Relaxed structures: CuC2N3

In CuC2N3, every Cu atom was replaced by Li, Ag or Au. Each began in the structure of CuC2N3, and the atoms and the lattice relaxed within its symmetry.

LiC2N3 (Cmcm), relaxed in HSE06+D3 (VASP):
{"group": "Cmcm", "cell": {"a": 3.483, "b": 5.581, "c": 13.902}, "sites": [["C", "8f", 0, 0.3843, 0.6673], ["Li", "4a", 0, 0, 0], ["N", "4c", 0, 0.4848, 0.75], ["N", "8f", 0, 0.3168, 0.5875]]}

LiC2N3 (Cmcm), relaxed in LDA (VASP):
{"group": "Cmcm", "cell": {"a": 3.316, "b": 5.372, "c": 13.854}, "sites": [["C", "8f", 0, 0.3981, 0.6668], ["Li", "4a", 0, 0, 0], ["N", "4c", 0, 0.4998, 0.25], ["N", "8f", 0, 0.3266, 0.5865]]}

AgC2N3 (Cmcm), relaxed in HSE06+D3 (VASP):
{"group": "Cmcm", "cell": {"a": 3.608, "b": 6.342, "c": 16.176}, "sites": [["Ag", "4a", 0, 0, 0], ["C", "8f", 0, 0.2107, 0.1794], ["N", "4c", 0, 0.3022, 0.25], ["N", "8f", 0, 0.1471, 0.1119]]}

AuC2N3 (Cmcm), relaxed in LDA (VASP) (doubtful: it relaxed to a cell whose proportions differ from the given one's by over 8%):
{"group": "Cmcm", "cell": {"a": 3.278, "b": 5.568, "c": 16.741}, "sites": [["Au", "4a", 0, 0, 0], ["C", "8f", 0, 0.1184, 0.6805], ["N", "4c", 0, 0.2122, 0.75], ["N", "8f", 0, 0.0591, 0.6136]]}
